Relaxed surfaces of SnTaN2 (P63/mmc)

Miller indices refer to the conventional cell with roughly a = 3.0 Å, c = 14.2 Å. A slab's termination, or an adsorbate's site, needn't be the most stable one. Unless it was free, the lattice is the bulk crystal's, which may come from another functional.

A (0001) slab (8 N, 4 Sn and 4 Ta atoms, net moment 1.2 μB), relaxed in r2SCAN:
16
Lattice="3.0712 0 0 0 5.3196 0 0 0 28.38" pbc="T T F"
Sn 3.022 3.828 7.434
N 1.486 2.881 8.946
N 3.022 0.05 8.963
Ta 1.486 1.057 10.07
Ta 3.022 3.698 10.336
N 3.022 0.173 11.363
N 1.486 2.809 11.416
Sn 3.023 0.164 13.584
Sn 1.487 2.823 13.585
N 3.021 0.157 15.805
N 1.487 2.84 15.753
Ta 3.022 1.952 16.833
Ta 1.486 4.594 17.099
N 3.021 0.28 18.206
N 1.486 2.77 18.223
Sn 3.018 1.823 19.734

A (0001) slab (4 N, 2 Sn and 2 Ta atoms, net moment 0.6 μB), relaxed in r2SCAN with the first 3 atoms held:
8
Lattice="3.0712 0 0 -1.5356 2.6598 0 0 0 26.2056" pbc="T T F"
Sn 0 0 12.016
N 0 0 14.19
Ta 1.536 0.887 15.386
N 0 0 7.61
Ta 0 1.773 8.59
N 0 0 9.909
N 0 0 16.594
Sn 0 0 18.695
